Relaxed structures from a DFT study of these cases:
- a 2-atom Ag cluster on bare MgO(100)
- a single Ag adatom on bare MgO(100)
- a 3-atom Ag cluster on bare MgO(100)
- a 4-atom Ag cluster on bare MgO(100)
- a 5-atom Ag cluster on bare MgO(100)
- a 6-atom Ag cluster on bare MgO(100)

They can include metastable forms and reference structures, such as a clean host or a free molecule. Learned potentials proposed many of the starting structures, and made any amorphous part.

A slab (Ag6Mg48O48), relaxed in r2SCAN+rVV10 with the first 32 atoms held:
102
Lattice="11.8655 0 0 0 11.8655 0 0 0 22.7" pbc="T T F"
O 1.465 1.476 2
O 4.431 1.476 2
O 7.398 1.476 2
O 10.364 1.476 2
Mg 2.948 2.96 2.04
Mg 5.915 2.96 2.04
Mg 8.881 2.96 2.04
Mg 11.847 2.96 2.04
O 1.465 4.443 2
O 4.431 4.443 2
O 7.398 4.443 2
O 10.364 4.443 2
Mg 2.948 5.926 2.04
Mg 5.915 5.926 2.04
Mg 8.881 5.926 2.04
Mg 11.847 5.926 2.04
O 1.465 7.409 2
O 4.431 7.409 2
O 7.398 7.409 2
O 10.364 7.409 2
Mg 2.948 8.892 2.04
Mg 5.915 8.892 2.04
Mg 8.881 8.892 2.04
Mg 11.847 8.892 2.04
O 1.465 10.376 2
O 4.431 10.376 2
O 7.398 10.376 2
O 10.364 10.376 2
Mg 2.948 11.859 2.04
Mg 5.915 11.859 2.04
Mg 8.881 11.859 2.04
Mg 11.847 11.859 2.04
Mg 1.463 1.477 4.123
Mg 4.431 1.476 4.122
Mg 7.399 1.477 4.116
Mg 10.365 1.477 4.118
O 2.947 2.964 4.128
O 5.914 2.956 4.127
O 8.873 2.953 4.123
O 11.856 2.961 4.122
Mg 1.462 4.443 4.119
Mg 4.431 4.443 4.125
Mg 7.4 4.443 4.122
Mg 10.365 4.443 4.116
O 2.947 5.922 4.128
O 5.914 5.93 4.128
O 8.873 5.933 4.123
O 11.856 5.925 4.122
Mg 1.463 7.409 4.123
Mg 4.431 7.41 4.122
Mg 7.399 7.409 4.116
Mg 10.365 7.408 4.118
O 2.95 8.892 4.12
O 5.915 8.893 4.122
O 8.877 8.894 4.12
O 11.85 8.894 4.117
Mg 1.465 10.376 4.12
Mg 4.427 10.376 4.117
Mg 7.398 10.376 4.119
Mg 10.37 10.376 4.116
O 2.95 11.859 4.12
O 5.915 11.858 4.123
O 8.877 11.857 4.12
O 11.85 11.857 4.117
O 1.468 1.475 6.237
O 4.432 1.472 6.243
O 10.366 1.461 6.212
Mg 2.956 2.945 6.212
Mg 11.829 2.941 6.225
Mg 5.902 2.963 6.218
Mg 8.907 2.969 6.23
O 4.428 4.443 6.247
O 7.383 4.443 6.225
O 10.366 4.443 6.17
Mg 2.956 5.94 6.213
Mg 5.902 5.923 6.218
Mg 8.907 5.915 6.23
Mg 11.829 5.945 6.225
O 1.468 7.411 6.237
O 4.433 7.413 6.244
O 10.366 7.425 6.213
Mg 2.943 8.894 6.206
Mg 5.901 8.906 6.202
Mg 8.899 8.908 6.198
Mg 11.852 8.895 6.206
O 1.466 10.376 6.238
O 4.428 10.376 6.239
O 7.398 10.375 6.246
O 10.37 10.376 6.233
Mg 5.901 11.845 6.201
Mg 8.899 11.843 6.198
Mg 2.943 11.857 6.206
Mg 11.852 11.857 6.206
O 7.383 1.452 6.264
O 1.484 4.443 6.291
O 7.383 7.434 6.263
Ag 7.988 1.782 8.702
Ag 0.65 4.449 8.686
Ag 7.985 7.102 8.695
Ag 7.916 4.442 8.914
Ag 10.274 3.075 9.256
Ag 10.27 5.814 9.264

A slab (Ag6Mg48O48), relaxed in r2SCAN+rVV10 with the first 32 atoms held:
102
Lattice="11.8655 0 0 0 11.8655 0 0 0 22.7" pbc="T T F"
O 1.465 1.476 2
O 4.431 1.476 2
O 7.398 1.476 2
O 10.364 1.476 2
Mg 2.948 2.96 2.04
Mg 5.915 2.96 2.04
Mg 8.881 2.96 2.04
Mg 11.847 2.96 2.04
O 1.465 4.443 2
O 4.431 4.443 2
O 7.398 4.443 2
O 10.364 4.443 2
Mg 2.948 5.926 2.04
Mg 5.915 5.926 2.04
Mg 8.881 5.926 2.04
Mg 11.847 5.926 2.04
O 1.465 7.409 2
O 4.431 7.409 2
O 7.398 7.409 2
O 10.364 7.409 2
Mg 2.948 8.892 2.04
Mg 5.915 8.892 2.04
Mg 8.881 8.892 2.04
Mg 11.847 8.892 2.04
O 1.465 10.376 2
O 4.431 10.376 2
O 7.398 10.376 2
O 10.364 10.376 2
Mg 2.948 11.859 2.04
Mg 5.915 11.859 2.04
Mg 8.881 11.859 2.04
Mg 11.847 11.859 2.04
O 8.873 0.001 4.122
Mg 1.464 1.476 4.122
Mg 4.431 1.477 4.123
Mg 7.399 1.476 4.113
Mg 10.365 1.476 4.118
O 2.95 2.959 4.12
O 5.916 2.96 4.123
O 8.876 2.961 4.121
O 11.849 2.961 4.117
Mg 1.465 4.443 4.12
Mg 4.427 4.443 4.118
Mg 7.398 4.443 4.121
Mg 10.37 4.443 4.117
O 2.95 5.927 4.12
O 5.916 5.926 4.124
O 8.877 5.925 4.121
O 11.849 5.925 4.117
Mg 1.464 7.41 4.123
Mg 4.431 7.409 4.123
Mg 7.399 7.41 4.113
Mg 10.365 7.41 4.118
O 2.947 8.896 4.128
O 5.914 8.887 4.127
O 8.873 8.884 4.121
O 11.855 8.893 4.122
Mg 1.462 10.376 4.118
Mg 4.43 10.376 4.125
Mg 7.399 10.376 4.12
Mg 10.366 10.376 4.112
O 2.947 11.855 4.128
O 5.914 11.864 4.127
O 11.856 11.858 4.122
Mg 2.956 0.007 6.213
Mg 11.829 0.011 6.221
O 1.468 1.478 6.236
O 4.434 1.48 6.243
O 10.365 1.491 6.212
Mg 2.943 2.961 6.206
Mg 5.9 2.974 6.203
Mg 8.9 2.975 6.198
Mg 11.852 2.961 6.207
O 1.466 4.443 6.236
O 4.427 4.443 6.238
O 7.398 4.443 6.246
O 10.37 4.443 6.232
Mg 2.943 5.925 6.206
Mg 5.899 5.913 6.203
Mg 8.9 5.911 6.198
Mg 11.852 5.925 6.207
O 1.468 7.408 6.236
O 4.434 7.405 6.243
O 10.365 7.395 6.212
Mg 2.956 8.879 6.213
Mg 5.904 8.901 6.217
Mg 8.904 8.91 6.224
Mg 11.829 8.875 6.221
O 4.427 10.376 6.245
O 7.384 10.376 6.208
O 10.366 10.375 6.165
Mg 8.904 11.839 6.224
Mg 5.904 11.85 6.217
O 7.383 1.502 6.266
O 7.384 7.384 6.266
O 1.483 10.376 6.287
Ag 7.944 1.14 8.656
Ag 7.945 7.745 8.658
Ag 0.623 10.376 8.681
Ag 7.882 10.376 9.082
Ag 10.245 9.004 9.242
Ag 10.245 11.747 9.241

A slab (Ag6Mg48O48), relaxed in r2SCAN+rVV10 with the first 32 atoms held:
102
Lattice="11.8655 0 0 0 11.8655 0 0 0 22.7" pbc="T T F"
O 1.465 1.476 2
O 4.431 1.476 2
O 7.398 1.476 2
O 10.364 1.476 2
Mg 2.948 2.96 2.04
Mg 5.915 2.96 2.04
Mg 8.881 2.96 2.04
Mg 11.847 2.96 2.04
O 1.465 4.443 2
O 4.431 4.443 2
O 7.398 4.443 2
O 10.364 4.443 2
Mg 2.948 5.926 2.04
Mg 5.915 5.926 2.04
Mg 8.881 5.926 2.04
Mg 11.847 5.926 2.04
O 1.465 7.409 2
O 4.431 7.409 2
O 7.398 7.409 2
O 10.364 7.409 2
Mg 2.948 8.892 2.04
Mg 5.915 8.892 2.04
Mg 8.881 8.892 2.04
Mg 11.847 8.892 2.04
O 1.465 10.376 2
O 4.431 10.376 2
O 7.398 10.376 2
O 10.364 10.376 2
Mg 2.948 11.859 2.04
Mg 5.915 11.859 2.04
Mg 8.881 11.859 2.04
Mg 11.847 11.859 2.04
Mg 1.468 1.481 4.117
Mg 4.431 1.476 4.121
Mg 7.398 1.477 4.124
Mg 10.365 1.48 4.124
O 2.948 2.96 4.118
O 5.913 2.956 4.118
O 8.883 2.959 4.124
O 11.846 2.962 4.123
Mg 1.463 4.445 4.125
Mg 4.427 4.439 4.117
Mg 7.396 4.439 4.119
Mg 10.367 4.443 4.119
O 2.946 5.927 4.123
O 5.91 5.925 4.116
O 8.876 5.921 4.118
O 11.85 5.923 4.123
Mg 1.465 7.406 4.119
Mg 4.427 7.409 4.125
Mg 7.394 7.406 4.112
Mg 10.366 7.407 4.114
O 2.949 8.89 4.124
O 5.918 8.894 4.131
O 8.873 8.9 4.13
O 11.852 8.897 4.118
Mg 1.469 10.377 4.119
Mg 4.431 10.376 4.124
Mg 7.399 10.375 4.123
Mg 10.368 10.379 4.112
O 2.952 11.86 4.118
O 5.919 11.854 4.127
O 8.88 11.855 4.131
O 11.848 11.863 4.116
Mg 0.007 0.016 6.193
Mg 5.904 0.004 6.213
Mg 8.882 0.018 6.222
O 1.471 1.481 6.235
O 4.431 1.477 6.239
O 7.396 1.475 6.244
O 10.368 1.481 6.243
Mg 2.948 2.96 6.205
Mg 5.912 2.957 6.206
Mg 8.874 2.959 6.218
Mg 11.855 2.961 6.215
O 1.466 4.442 6.239
O 4.427 4.437 6.235
O 7.389 4.435 6.221
Mg 2.947 5.918 6.215
Mg 5.892 5.901 6.193
Mg 8.889 5.907 6.206
Mg 11.845 5.928 6.232
O 4.427 7.405 6.243
O 7.368 7.395 6.23
O 10.36 7.414 6.164
Mg 0.001 8.885 6.206
Mg 2.949 8.899 6.218
Mg 5.889 8.891 6.222
Mg 8.901 8.873 6.226
O 1.473 10.384 6.221
O 4.432 10.378 6.244
O 10.379 10.405 6.229
Mg 2.95 11.862 6.206
O 10.366 4.434 6.26
O 1.474 7.407 6.26
O 7.394 10.379 6.284
Ag 7.712 7.063 8.632
Ag 10.713 10.063 8.633
Ag 7.968 9.808 8.847
Ag 10.108 5.681 8.9
Ag 0.228 7.665 8.9
Ag 9.694 8.08 10.053

A slab (Ag6Mg48O48), relaxed in r2SCAN+rVV10 with the first 32 atoms held:
102
Lattice="11.8655 0 0 0 11.8655 0 0 0 22.7" pbc="T T F"
O 1.465 1.476 2
O 4.431 1.476 2
O 7.398 1.476 2
O 10.364 1.476 2
Mg 2.948 2.96 2.04
Mg 5.915 2.96 2.04
Mg 8.881 2.96 2.04
Mg 11.847 2.96 2.04
O 1.465 4.443 2
O 4.431 4.443 2
O 7.398 4.443 2
O 10.364 4.443 2
Mg 2.948 5.926 2.04
Mg 5.915 5.926 2.04
Mg 8.881 5.926 2.04
Mg 11.847 5.926 2.04
O 1.465 7.409 2
O 4.431 7.409 2
O 7.398 7.409 2
O 10.364 7.409 2
Mg 2.948 8.892 2.04
Mg 5.915 8.892 2.04
Mg 8.881 8.892 2.04
Mg 11.847 8.892 2.04
O 1.465 10.376 2
O 4.431 10.376 2
O 7.398 10.376 2
O 10.364 10.376 2
Mg 2.948 11.859 2.04
Mg 5.915 11.859 2.04
Mg 8.881 11.859 2.04
Mg 11.847 11.859 2.04
Mg 1.464 1.479 4.117
Mg 4.431 1.477 4.113
Mg 7.401 1.479 4.111
Mg 10.367 1.477 4.125
O 2.945 2.963 4.123
O 5.919 2.964 4.118
O 8.885 2.96 4.117
O 11.85 2.958 4.124
Mg 1.466 4.441 4.125
Mg 4.428 4.443 4.118
Mg 7.4 4.447 4.118
Mg 10.368 4.446 4.118
O 2.95 5.924 4.124
O 5.912 5.927 4.125
O 8.883 5.93 4.118
O 11.848 5.926 4.118
Mg 1.461 7.405 4.117
Mg 4.431 7.406 4.125
Mg 7.398 7.409 4.124
Mg 10.364 7.409 4.121
O 2.948 8.888 4.117
O 5.915 8.895 4.131
O 8.877 8.896 4.127
O 11.843 8.891 4.118
Mg 1.461 10.374 4.118
Mg 4.428 10.372 4.111
Mg 7.397 10.376 4.124
Mg 10.364 10.375 4.124
O 2.944 11.854 4.118
O 5.922 11.852 4.13
O 8.878 11.858 4.131
O 11.847 11.862 4.125
Mg 2.929 0 6.202
Mg 5.899 0.008 6.229
O 4.436 1.472 6.163
O 7.427 1.491 6.234
O 10.369 1.481 6.243
Mg 2.95 2.958 6.227
Mg 5.907 2.979 6.202
Mg 8.904 2.985 6.194
Mg 11.847 2.968 6.214
O 1.464 4.444 6.238
O 10.369 4.449 6.235
O 7.407 4.45 6.219
Mg 2.94 5.926 6.214
Mg 5.922 5.928 6.218
Mg 8.884 5.929 6.206
Mg 11.847 5.926 6.205
O 1.459 7.404 6.234
O 4.427 7.404 6.243
O 7.4 7.41 6.243
O 10.364 7.409 6.239
Mg 2.923 8.87 6.194
Mg 5.915 8.869 6.222
Mg 8.89 8.883 6.213
Mg 11.845 8.89 6.206
O 4.417 10.347 6.234
O 1.457 10.367 6.219
O 10.363 10.373 6.243
Mg 8.904 11.858 6.222
Mg 11.845 11.852 6.218
O 1.456 1.479 6.263
O 4.429 4.451 6.263
O 7.4 10.373 6.277
Ag 7.058 1.828 8.631
Ag 4.08 10.715 8.632
Ag 2.679 1.238 8.875
Ag 4.671 3.229 8.876
Ag 6.809 10.965 8.907
Ag 5.061 0.848 10.064

A slab (Ag6Mg48O48), relaxed in PBEsol with the first 32 atoms held:
102
Lattice="11.8655 0 0 0 11.8655 0 0 0 22.7" pbc="T T F"
O 1.465 1.476 2
O 4.431 1.476 2
O 7.398 1.476 2
O 10.364 1.476 2
Mg 2.948 2.96 2.04
Mg 5.915 2.96 2.04
Mg 8.881 2.96 2.04
Mg 11.847 2.96 2.04
O 1.465 4.443 2
O 4.431 4.443 2
O 7.398 4.443 2
O 10.364 4.443 2
Mg 2.948 5.926 2.04
Mg 5.915 5.926 2.04
Mg 8.881 5.926 2.04
Mg 11.847 5.926 2.04
O 1.465 7.409 2
O 4.431 7.409 2
O 7.398 7.409 2
O 10.364 7.409 2
Mg 2.948 8.892 2.04
Mg 5.915 8.892 2.04
Mg 8.881 8.892 2.04
Mg 11.847 8.892 2.04
O 1.465 10.376 2
O 4.431 10.376 2
O 7.398 10.376 2
O 10.364 10.376 2
Mg 2.948 11.859 2.04
Mg 5.915 11.859 2.04
Mg 8.881 11.859 2.04
Mg 11.847 11.859 2.04
Mg 1.463 1.478 4.137
Mg 4.431 1.476 4.136
Mg 7.399 1.477 4.128
Mg 10.365 1.478 4.133
O 2.946 2.965 4.143
O 5.915 2.955 4.142
O 8.871 2.952 4.138
O 11.857 2.961 4.137
Mg 1.461 4.443 4.132
Mg 4.431 4.443 4.141
Mg 7.401 4.443 4.136
Mg 10.365 4.443 4.13
O 2.946 5.921 4.143
O 5.915 5.931 4.142
O 8.871 5.934 4.139
O 11.857 5.925 4.137
Mg 1.463 7.408 4.137
Mg 4.431 7.409 4.137
Mg 7.399 7.409 4.128
Mg 10.365 7.407 4.133
O 2.95 8.891 4.132
O 5.916 8.892 4.136
O 8.876 8.893 4.134
O 11.85 8.894 4.128
Mg 1.465 10.376 4.132
Mg 4.427 10.376 4.13
Mg 7.398 10.376 4.134
Mg 10.369 10.376 4.13
O 2.95 11.86 4.133
O 5.916 11.859 4.136
O 8.876 11.858 4.134
O 11.85 11.857 4.128
O 10.367 1.457 6.239
Mg 2.957 2.944 6.239
Mg 5.901 2.963 6.248
O 10.368 4.443 6.189
Mg 2.957 5.941 6.239
Mg 5.901 5.923 6.248
O 10.367 7.428 6.239
Mg 2.943 8.895 6.229
Mg 5.899 8.908 6.227
Mg 8.899 8.909 6.225
Mg 11.853 8.896 6.229
Mg 5.899 11.844 6.227
Mg 8.899 11.843 6.225
Mg 2.943 11.856 6.229
Mg 11.853 11.856 6.229
O 7.38 1.448 6.3
O 1.469 1.474 6.265
O 4.432 1.471 6.272
Mg 11.827 2.94 6.258
Mg 8.91 2.971 6.267
O 1.488 4.443 6.333
O 4.427 4.443 6.276
O 7.379 4.443 6.25
Mg 8.91 5.914 6.267
Mg 11.827 5.946 6.258
O 1.469 7.412 6.265
O 4.432 7.414 6.272
O 7.38 7.438 6.3
O 1.467 10.376 6.265
O 4.426 10.376 6.268
O 7.397 10.376 6.273
O 10.371 10.376 6.26
Ag 7.997 1.796 8.7
Ag 0.625 4.443 8.686
Ag 7.997 7.091 8.7
Ag 7.93 4.443 8.916
Ag 10.262 3.085 9.284
Ag 10.262 5.802 9.286

A slab (Ag6Mg48O48), relaxed in rev-vdW-DF2 with the first 32 atoms held:
102
Lattice="11.8655 0 0 0 11.8655 0 0 0 22.7" pbc="T T F"
O 1.465 1.476 2
O 4.431 1.476 2
O 7.398 1.476 2
O 10.364 1.476 2
Mg 2.948 2.96 2.04
Mg 5.915 2.96 2.04
Mg 8.881 2.96 2.04
Mg 11.847 2.96 2.04
O 1.465 4.443 2
O 4.431 4.443 2
O 7.398 4.443 2
O 10.364 4.443 2
Mg 2.948 5.926 2.04
Mg 5.915 5.926 2.04
Mg 8.881 5.926 2.04
Mg 11.847 5.926 2.04
O 1.465 7.409 2
O 4.431 7.409 2
O 7.398 7.409 2
O 10.364 7.409 2
Mg 2.948 8.892 2.04
Mg 5.915 8.892 2.04
Mg 8.881 8.892 2.04
Mg 11.847 8.892 2.04
O 1.465 10.376 2
O 4.431 10.376 2
O 7.398 10.376 2
O 10.364 10.376 2
Mg 2.948 11.859 2.04
Mg 5.915 11.859 2.04
Mg 8.881 11.859 2.04
Mg 11.847 11.859 2.04
Mg 7.4 1.478 4.144
Mg 1.461 4.443 4.146
Mg 7.4 7.408 4.145
O 2.95 8.892 4.15
O 11.849 8.894 4.146
Mg 1.465 10.376 4.149
Mg 4.428 10.376 4.147
Mg 7.398 10.376 4.149
Mg 10.369 10.376 4.147
O 11.849 11.857 4.147
Mg 1.463 1.477 4.153
Mg 4.431 1.476 4.152
Mg 10.365 1.479 4.151
O 2.947 2.963 4.157
O 5.915 2.956 4.157
O 8.873 2.954 4.152
O 11.855 2.961 4.152
Mg 4.432 4.443 4.155
Mg 7.402 4.443 4.154
Mg 10.363 4.443 4.151
O 2.947 5.922 4.157
O 5.915 5.929 4.157
O 8.873 5.932 4.153
O 11.855 5.925 4.152
Mg 1.463 7.408 4.154
Mg 4.431 7.409 4.152
Mg 10.365 7.407 4.151
O 5.915 8.892 4.152
O 8.877 8.894 4.15
O 2.95 11.859 4.15
O 5.915 11.859 4.152
O 8.877 11.857 4.151
O 10.365 4.443 6.234
O 1.468 1.475 6.296
O 4.432 1.473 6.301
O 7.385 1.456 6.32
O 10.366 1.463 6.272
Mg 2.957 2.946 6.272
Mg 11.831 2.944 6.29
Mg 5.903 2.962 6.278
Mg 8.902 2.967 6.3
O 1.483 4.443 6.347
O 4.429 4.443 6.304
O 7.385 4.443 6.286
Mg 2.957 5.939 6.272
Mg 5.903 5.923 6.279
Mg 8.903 5.918 6.3
Mg 11.831 5.941 6.291
O 1.468 7.41 6.296
O 4.432 7.413 6.301
O 7.385 7.43 6.321
O 10.366 7.423 6.272
Mg 2.944 8.894 6.267
Mg 5.902 8.905 6.262
Mg 8.896 8.906 6.26
Mg 11.851 8.895 6.266
O 1.466 10.376 6.297
O 4.428 10.376 6.297
O 7.397 10.376 6.301
O 10.369 10.376 6.292
Mg 5.902 11.847 6.262
Mg 8.896 11.845 6.261
Mg 2.944 11.857 6.267
Mg 11.851 11.857 6.266
Ag 7.988 1.759 8.844
Ag 0.686 4.444 8.816
Ag 7.99 7.127 8.841
Ag 7.911 4.443 9.051
Ag 10.296 3.056 9.392
Ag 10.295 5.828 9.396

A slab (Ag6Mg48O48), relaxed in PBEsol with the first 32 atoms held:
102
Lattice="11.8655 0 0 0 11.8655 0 0 0 22.7" pbc="T T F"
O 1.465 1.476 2
O 4.431 1.476 2
O 7.398 1.476 2
O 10.364 1.476 2
Mg 2.948 2.96 2.04
Mg 5.915 2.96 2.04
Mg 8.881 2.96 2.04
Mg 11.847 2.96 2.04
O 1.465 4.443 2
O 4.431 4.443 2
O 7.398 4.443 2
O 10.364 4.443 2
Mg 2.948 5.926 2.04
Mg 5.915 5.926 2.04
Mg 8.881 5.926 2.04
Mg 11.847 5.926 2.04
O 1.465 7.409 2
O 4.431 7.409 2
O 7.398 7.409 2
O 10.364 7.409 2
Mg 2.948 8.892 2.04
Mg 5.915 8.892 2.04
Mg 8.881 8.892 2.04
Mg 11.847 8.892 2.04
O 1.465 10.376 2
O 4.431 10.376 2
O 7.398 10.376 2
O 10.364 10.376 2
Mg 2.948 11.859 2.04
Mg 5.915 11.859 2.04
Mg 8.881 11.859 2.04
Mg 11.847 11.859 2.04
Mg 1.468 1.481 4.129
Mg 4.431 1.476 4.133
Mg 7.398 1.476 4.138
Mg 10.365 1.48 4.139
O 2.948 2.96 4.13
O 5.913 2.955 4.13
O 8.884 2.959 4.137
O 11.846 2.962 4.136
Mg 1.462 4.446 4.14
Mg 4.427 4.44 4.13
Mg 7.397 4.44 4.133
Mg 10.367 4.445 4.133
O 2.946 5.928 4.136
O 5.91 5.926 4.129
O 8.876 5.922 4.133
O 11.85 5.923 4.137
Mg 1.463 7.406 4.133
Mg 4.428 7.409 4.139
Mg 7.396 7.406 4.126
Mg 10.366 7.408 4.131
O 2.949 8.89 4.137
O 5.919 8.894 4.145
O 8.872 8.901 4.148
O 11.851 8.898 4.133
Mg 1.468 10.377 4.133
Mg 4.431 10.375 4.138
Mg 7.399 10.374 4.136
Mg 10.368 10.378 4.125
O 2.952 11.86 4.13
O 5.92 11.854 4.14
O 8.88 11.854 4.146
O 11.848 11.863 4.13
Mg 0.009 0.017 6.219
Mg 5.903 0.005 6.237
Mg 2.948 2.96 6.227
Mg 5.911 2.957 6.227
Mg 8.874 2.958 6.242
Mg 11.856 2.961 6.237
O 7.387 4.433 6.248
Mg 2.947 5.917 6.237
Mg 5.89 5.899 6.219
Mg 8.891 5.903 6.241
O 10.359 7.414 6.187
Mg 0.004 8.883 6.241
Mg 2.949 8.899 6.242
O 1.475 10.386 6.248
Mg 2.951 11.862 6.227
Mg 8.881 0.02 6.252
O 1.473 1.483 6.261
O 4.431 1.477 6.266
O 7.395 1.476 6.272
O 10.369 1.482 6.271
O 1.467 4.441 6.268
O 4.425 4.435 6.261
O 10.367 4.43 6.29
Mg 11.844 5.929 6.272
O 1.478 7.406 6.29
O 4.426 7.404 6.271
O 7.363 7.393 6.261
Mg 5.888 8.892 6.252
Mg 8.9 8.873 6.268
O 4.431 10.379 6.272
O 7.391 10.382 6.318
O 10.38 10.411 6.261
Ag 7.733 7.094 8.625
Ag 10.678 10.039 8.625
Ag 10.096 5.714 8.931
Ag 0.193 7.676 8.931
Ag 7.957 9.815 8.866
Ag 9.672 8.1 10.088

A slab (Ag6Mg48O48), relaxed in rev-vdW-DF2 with the first 32 atoms held:
102
Lattice="11.8655 0 0 0 11.8655 0 0 0 22.7" pbc="T T F"
O 1.465 1.476 2
O 4.431 1.476 2
O 7.398 1.476 2
O 10.364 1.476 2
Mg 2.948 2.96 2.04
Mg 5.915 2.96 2.04
Mg 8.881 2.96 2.04
Mg 11.847 2.96 2.04
O 1.465 4.443 2
O 4.431 4.443 2
O 7.398 4.443 2
O 10.364 4.443 2
Mg 2.948 5.926 2.04
Mg 5.915 5.926 2.04
Mg 8.881 5.926 2.04
Mg 11.847 5.926 2.04
O 1.465 7.409 2
O 4.431 7.409 2
O 7.398 7.409 2
O 10.364 7.409 2
Mg 2.948 8.892 2.04
Mg 5.915 8.892 2.04
Mg 8.881 8.892 2.04
Mg 11.847 8.892 2.04
O 1.465 10.376 2
O 4.431 10.376 2
O 7.398 10.376 2
O 10.364 10.376 2
Mg 2.948 11.859 2.04
Mg 5.915 11.859 2.04
Mg 8.881 11.859 2.04
Mg 11.847 11.859 2.04
Mg 1.468 1.48 4.146
Mg 4.431 1.476 4.15
O 2.948 2.96 4.148
O 5.913 2.956 4.147
Mg 4.428 4.44 4.147
Mg 7.397 4.44 4.15
Mg 10.367 4.445 4.148
O 5.911 5.926 4.147
O 8.876 5.922 4.149
Mg 1.463 7.407 4.148
Mg 7.397 7.407 4.143
Mg 10.365 7.409 4.149
O 11.851 8.897 4.149
Mg 1.468 10.376 4.149
Mg 10.367 10.377 4.143
O 2.952 11.86 4.148
O 11.847 11.862 4.148
Mg 7.398 1.476 4.153
Mg 10.364 1.479 4.154
O 8.883 2.959 4.153
O 11.846 2.961 4.152
Mg 1.462 4.445 4.156
O 2.947 5.927 4.153
O 11.85 5.923 4.153
Mg 4.428 7.409 4.154
O 2.949 8.89 4.153
O 5.918 8.893 4.16
O 8.874 8.899 4.16
Mg 4.431 10.375 4.153
Mg 7.399 10.374 4.152
O 5.919 11.855 4.156
O 8.88 11.855 4.16
O 10.359 7.414 6.224
Mg 0.004 0.013 6.255
Mg 5.905 0.003 6.273
Mg 8.881 0.015 6.283
O 1.47 1.481 6.293
O 4.431 1.477 6.298
O 7.396 1.476 6.301
O 10.368 1.48 6.3
Mg 2.948 2.96 6.266
Mg 5.912 2.958 6.266
Mg 8.875 2.958 6.277
Mg 11.854 2.96 6.274
O 1.466 4.442 6.297
O 4.427 4.437 6.294
O 7.39 4.436 6.278
O 10.367 4.433 6.315
Mg 2.948 5.919 6.274
Mg 5.895 5.904 6.255
Mg 8.889 5.91 6.275
Mg 11.844 5.929 6.298
O 1.474 7.407 6.316
O 4.428 7.406 6.3
O 7.372 7.397 6.293
Mg 2.949 8.898 6.276
Mg 5.893 8.892 6.283
Mg 8.896 8.877 6.298
Mg 11.864 8.884 6.275
O 1.472 10.383 6.278
O 4.432 10.377 6.301
O 7.394 10.379 6.336
O 10.376 10.401 6.293
Mg 2.95 11.861 6.266
Ag 7.702 7.042 8.758
Ag 10.731 10.073 8.758
Ag 10.116 5.649 9.032
Ag 0.259 7.659 9.031
Ag 7.964 9.809 9.001
Ag 9.707 8.068 10.202
